Relaxed structures from a DFT study of CH3NHCH adsorbed on W(110)

They can include metastable forms and reference structures, such as a clean host or a free molecule. Learned potentials proposed many of the starting structures, and made any amorphous part.

A slab (C2H5NW64), relaxed in rev-vdW-DF2 with the first 32 atoms held:
72
Lattice="10.9878 0 0 -3.6626 10.3594 0 0 0 25" pbc="T T F"
W 0 0 6
W 2.747 0 6
W 5.494 0 6
W 8.241 0 6
W -0.916 2.59 6
W 1.831 2.59 6
W 4.578 2.59 6
W 7.325 2.59 6
W -1.831 5.18 6
W 0.916 5.18 6
W 3.663 5.18 6
W 6.41 5.18 6
W -2.747 7.769 6
W 0 7.769 6
W 2.747 7.769 6
W 5.494 7.769 6
W 0.916 1.295 8.243
W 3.663 1.295 8.243
W 6.41 1.295 8.243
W 9.156 1.295 8.243
W 0 3.885 8.243
W 2.747 3.885 8.243
W 5.494 3.885 8.243
W 8.241 3.885 8.243
W -0.916 6.475 8.243
W 1.831 6.475 8.243
W 4.578 6.475 8.243
W 7.325 6.475 8.243
W -1.831 9.064 8.243
W 0.916 9.064 8.243
W 3.663 9.064 8.243
W 6.41 9.064 8.243
W 5.493 0.001 10.49
W 1.822 2.601 10.503
W 4.572 2.6 10.497
W 7.323 2.592 10.485
W 10.07 2.579 10.473
W -1.822 5.173 10.491
W 0.932 5.173 10.499
W 3.682 5.19 10.463
W 6.415 5.18 10.485
W -2.743 7.766 10.489
W -0.002 7.769 10.488
W 2.746 7.77 10.49
W 5.499 7.774 10.493
W -3.658 10.349 10.48
W -0.917 10.358 10.489
W 4.577 10.357 10.49
W 9.139 1.289 12.639
W 8.233 3.881 12.648
W -0.918 6.499 12.648
W 1.839 6.484 12.643
W 4.577 6.455 12.649
W 0.918 1.283 12.672
W 3.715 1.259 12.65
W 6.419 1.29 12.665
W -0.045 3.89 12.724
W 2.766 3.888 12.734
W 5.491 3.878 12.661
W 7.328 6.472 12.657
W -1.826 9.074 12.663
W 0.923 9.063 12.666
W 3.667 9.057 12.663
W 6.422 9.067 12.654
C 1.422 3.024 14.19
H 1.586 2.041 14.719
N 0.41 3.818 14.895
H 0.792 4.711 15.219
H 10.168 2.234 15.518
C -0.41 3.167 15.928
H -1.242 3.832 16.196
H 0.198 2.947 16.821

A slab (C2H5NW64), relaxed in rev-vdW-DF2 with the first 32 atoms held:
72
Lattice="10.9878 0 0 -3.6626 10.3594 0 0 0 25" pbc="T T F"
W 0 0 6
W 2.747 0 6
W 5.494 0 6
W 8.241 0 6
W -0.916 2.59 6
W 1.831 2.59 6
W 4.578 2.59 6
W 7.325 2.59 6
W -1.831 5.18 6
W 0.916 5.18 6
W 3.663 5.18 6
W 6.41 5.18 6
W -2.747 7.769 6
W 0 7.769 6
W 2.747 7.769 6
W 5.494 7.769 6
W 0.916 1.295 8.243
W 3.663 1.295 8.243
W 6.41 1.295 8.243
W 9.156 1.295 8.243
W 0 3.885 8.243
W 2.747 3.885 8.243
W 5.494 3.885 8.243
W 8.241 3.885 8.243
W -0.916 6.475 8.243
W 1.831 6.475 8.243
W 4.578 6.475 8.243
W 7.325 6.475 8.243
W -1.831 9.064 8.243
W 0.916 9.064 8.243
W 3.663 9.064 8.243
W 6.41 9.064 8.243
W 0.004 -0.001 10.488
W 2.747 0 10.482
W 8.262 0.007 10.466
W -0.912 2.593 10.495
W 1.835 2.588 10.49
W 4.577 2.589 10.484
W 7.324 2.587 10.495
W -1.831 5.18 10.489
W 0.913 5.172 10.479
W 3.651 5.183 10.494
W 6.412 5.178 10.483
W -2.746 7.771 10.484
W 0.01 7.762 10.495
W 2.747 7.772 10.495
W 5.491 7.779 10.495
W 1.847 10.358 10.498
W 6.404 1.3 12.647
W 9.15 1.274 12.649
W 4.645 6.442 12.632
W -0.92 6.467 12.648
W 0.913 1.289 12.656
W 3.662 1.293 12.66
W 0.011 3.886 12.652
W 2.755 3.876 12.651
W 5.494 3.884 12.663
W 8.249 3.881 12.659
W 7.339 6.469 12.662
W 3.671 9.033 12.745
W -1.841 9.064 12.66
W 0.847 9.093 12.663
W 6.406 9.056 12.666
W 1.842 6.486 12.758
C 2.293 8.302 14.197
H 1.546 9 14.708
N 2.236 7.004 14.879
H 3.164 6.708 15.197
H 0.249 7.104 15.566
C 1.237 6.819 15.951
H 1.218 5.759 16.234
H 1.49 7.442 16.824

A slab (C2H5NW64), relaxed in rev-vdW-DF2 with the first 32 atoms held:
72
Lattice="10.9878 0 0 -3.6626 10.3594 0 0 0 25" pbc="T T F"
W 0 0 6
W 2.747 0 6
W 5.494 0 6
W 8.241 0 6
W -0.916 2.59 6
W 1.831 2.59 6
W 4.578 2.59 6
W 7.325 2.59 6
W -1.831 5.18 6
W 0.916 5.18 6
W 3.663 5.18 6
W 6.41 5.18 6
W -2.747 7.769 6
W 0 7.769 6
W 2.747 7.769 6
W 5.494 7.769 6
W 0.916 1.295 8.243
W 3.663 1.295 8.243
W 6.41 1.295 8.243
W 9.156 1.295 8.243
W 0 3.885 8.243
W 2.747 3.885 8.243
W 5.494 3.885 8.243
W 8.241 3.885 8.243
W -0.916 6.475 8.243
W 1.831 6.475 8.243
W 4.578 6.475 8.243
W 7.325 6.475 8.243
W -1.831 9.064 8.243
W 0.916 9.064 8.243
W 3.663 9.064 8.243
W 6.41 9.064 8.243
W 5.493 0.001 10.49
W 1.822 2.601 10.503
W 4.573 2.599 10.497
W 7.325 2.592 10.487
W 10.072 2.579 10.477
W -1.822 5.172 10.491
W 0.932 5.175 10.495
W 3.682 5.188 10.463
W 6.415 5.179 10.486
W -2.744 7.766 10.489
W -0.003 7.77 10.486
W 2.746 7.769 10.491
W 5.498 7.773 10.494
W 7.328 10.347 10.477
W -0.918 10.358 10.489
W 4.576 10.357 10.49
W 9.141 1.289 12.643
W -0.921 6.498 12.645
W 1.836 6.481 12.641
W 4.576 6.454 12.648
W 0.917 1.282 12.673
W 3.719 1.258 12.651
W 6.42 1.289 12.666
W -0.04 3.901 12.727
W 2.765 3.883 12.731
W 5.491 3.877 12.662
W 8.233 3.879 12.652
W 7.327 6.472 12.657
W -1.826 9.073 12.663
W 0.922 9.063 12.665
W 3.669 9.058 12.663
W 6.421 9.066 12.653
C 1.41 2.993 14.175
H 1.588 1.978 14.66
N 0.376 3.741 14.897
H -0.311 3.114 15.334
H 1.547 5.424 15.351
C 0.78 4.802 15.835
H -0.093 5.425 16.072
H 1.2 4.363 16.754

A slab (C2H5NW64), relaxed in rev-vdW-DF2 with the first 32 atoms held:
72
Lattice="10.9878 0 0 -3.6626 10.3594 0 0 0 25" pbc="T T F"
W 0 0 6
W 2.747 0 6
W 5.494 0 6
W 8.241 0 6
W -0.916 2.59 6
W 1.831 2.59 6
W 4.578 2.59 6
W 7.325 2.59 6
W -1.831 5.18 6
W 0.916 5.18 6
W 3.663 5.18 6
W 6.41 5.18 6
W -2.747 7.769 6
W 0 7.769 6
W 2.747 7.769 6
W 5.494 7.769 6
W 0.916 1.295 8.243
W 3.663 1.295 8.243
W 6.41 1.295 8.243
W 9.156 1.295 8.243
W 0 3.885 8.243
W 2.747 3.885 8.243
W 5.494 3.885 8.243
W 8.241 3.885 8.243
W -0.916 6.475 8.243
W 1.831 6.475 8.243
W 4.578 6.475 8.243
W 7.325 6.475 8.243
W -1.831 9.064 8.243
W 0.916 9.064 8.243
W 3.663 9.064 8.243
W 6.41 9.064 8.243
W 0 0.006 10.49
W 8.245 -0.001 10.498
W -0.919 2.6 10.479
W 1.83 2.589 10.492
W 4.577 2.591 10.484
W 7.33 2.592 10.492
W 0.915 5.18 10.496
W 3.662 5.179 10.489
W 6.41 5.182 10.483
W 9.154 5.181 10.49
W -0.002 7.769 10.488
W 2.736 7.769 10.481
W 5.483 7.778 10.499
W 8.239 7.769 10.485
W -0.916 10.358 10.481
W 1.835 10.352 10.491
W 0.928 1.299 12.634
W 6.35 1.339 12.643
W 4.579 6.46 12.635
W 3.658 1.295 12.661
W 9.119 1.299 12.696
W -0.006 3.885 12.658
W 2.738 3.892 12.659
W 5.488 3.895 12.662
W 8.233 3.876 12.662
W -0.92 6.474 12.658
W 1.825 6.478 12.656
W 7.322 6.47 12.663
W 6.473 9.028 12.71
W -1.826 9.07 12.659
W 0.912 9.067 12.654
W 3.63 9.089 12.748
C 5.258 9.962 14.165
H 9.153 0.611 14.678
N 4.196 9.294 14.897
H 4.518 8.402 15.283
H 6.724 0.632 15.416
C 3.409 10.056 15.882
H 2.533 9.464 16.176
H 4.025 10.294 16.764
